Relaxed structures: Fm-3m Pt(110) on P63/m Si3N4(10-10)

2 cells of Pt(110) on 1 of Si3N4(10-10), with [1-10] along [0001]; the film is strained by +4.3% and −3.5% in the plane and −0.1% along its normal. The learned potential PET-MAD placed the film on the substrate, for up to three pairs of terminations. DFT then relaxed up to 6 Å on each side of the interface, with the rest of the substrate held and the rest of the film rigid, and the same atoms of each slab alone.

The interface (24 N, 18 Pt and 18 Si atoms), relaxed in r2SCAN+rVV10:
60
Lattice="2.9027 0 0 0 7.5971 0 0 0 44.8" pbc="T T F"
N 2.179 3.792 7.039
N 2.175 6.566 7.157
Si 0.724 7.366 7.219
N 0.725 1.39 7.341
Si 2.177 2.332 7.745
Si 2.178 5.009 8.113
N 0.726 5.274 9.068
N 2.177 2.349 9.502
Si 0.726 2.409 10.444
Si 0.724 5.399 10.805
N 2.175 6.233 11.247
N 0.725 1.015 11.463
N 0.725 3.803 11.469
Si 2.177 0.215 11.956
Si 0.726 3.583 13.191
N 2.177 0 13.67
N 2.177 2.776 13.691
N 0.726 5.169 13.892
Si 2.177 6.005 14.341
Si 2.177 1.377 14.713
N 0.726 1.406 15.662
N 2.177 6.191 16.064
Si 0.726 6.22 17.013
Si 0.726 1.592 17.385
N 2.177 2.428 17.835
N 0.726 4.821 18.035
N 0.726 0 18.056
Si 2.177 4.014 18.535
Si 0.726 7.382 19.771
N 2.177 3.794 20.238
N 2.177 6.57 20.267
N 0.726 1.367 20.485
Si 2.178 2.212 20.932
Si 2.177 5.165 21.291
N 0.725 5.178 22.235
N 2.178 2.462 22.646
Si 0.726 2.486 23.605
Si 0.726 5.358 23.966
N 2.177 6.203 24.349
N 0.726 0.986 24.456
N 0.725 3.808 24.699
Si 2.177 0.177 25.008
Pt 0.724 3.784 26.729
Pt 0.722 0.027 26.989
Pt 2.174 5.672 28.141
Pt 2.174 1.944 28.172
Pt 0.722 3.804 29.478
Pt 0.721 7.57 29.667
Pt 2.172 1.921 30.953
Pt 2.172 5.634 30.957
Pt 0.72 3.777 32.353
Pt 0.72 7.576 32.353
Pt 2.173 1.878 33.709
Pt 2.173 5.677 33.709
Pt 0.723 3.778 35.097
Pt 0.723 7.577 35.097
Pt 2.177 1.879 36.573
Pt 2.177 5.677 36.573
Pt 0.728 3.779 37.774
Pt 0.728 7.577 37.774

The slab of P63/m Si3N4(10-10) alone (24 N and 18 Si atoms), relaxed in r2SCAN+rVV10:
42
Lattice="2.9027 0 0 0 7.5971 0 0 0 30.72" pbc="T T F"
N 2.179 3.792 6.511
N 2.175 6.566 6.629
Si 0.724 7.366 6.69
N 0.725 1.39 6.812
Si 2.177 2.332 7.217
Si 2.178 5.009 7.584
N 0.726 5.274 8.539
N 2.177 2.349 8.973
Si 0.726 2.409 9.916
Si 0.724 5.399 10.276
N 2.175 6.233 10.718
N 0.725 1.015 10.934
N 0.725 3.803 10.94
Si 2.177 0.215 11.427
Si 0.726 3.583 12.663
N 2.177 0 13.141
N 2.177 2.776 13.162
N 0.726 5.169 13.363
Si 2.177 6.005 13.812
Si 2.177 1.377 14.185
N 0.726 1.406 15.134
N 2.177 6.191 15.535
Si 0.726 6.22 16.484
Si 0.726 1.592 16.857
N 2.177 2.428 17.306
N 0.726 0 17.527
N 0.726 4.821 17.507
Si 2.177 4.014 18.006
Si 0.726 7.382 19.242
N 2.177 3.758 19.729
N 2.177 6.57 19.676
N 0.726 1.335 20.048
Si 2.177 2.193 20.478
Si 2.177 5.187 20.699
N 0.726 5.252 21.599
N 2.177 2.338 22.267
Si 0.726 2.87 23.241
Si 0.726 5.624 23.314
N 2.177 6.627 23.517
Si 2.177 0.676 23.737
N 0.726 4.213 24.125
N 0.726 1.362 24.22

The strained slab of Fm-3m Pt(110) alone (18 Pt atoms), relaxed in r2SCAN+rVV10:
18
Lattice="2.9027 0 0 0 7.5971 0 0 0 24" pbc="T T F"
Pt 0.723 3.781 6.634
Pt 0.723 7.58 6.634
Pt 2.173 1.882 7.795
Pt 2.173 5.68 7.795
Pt 0.719 3.781 9.291
Pt 0.719 7.58 9.291
Pt 2.17 1.882 10.624
Pt 2.17 5.68 10.624
Pt 0.719 3.781 12.009
Pt 0.719 7.579 12.009
Pt 2.171 1.882 13.365
Pt 2.171 5.68 13.365
Pt 0.721 3.782 14.753
Pt 0.721 7.581 14.753
Pt 2.175 1.882 16.229
Pt 2.175 5.681 16.229
Pt 0.727 3.782 17.43
Pt 0.727 7.581 17.43
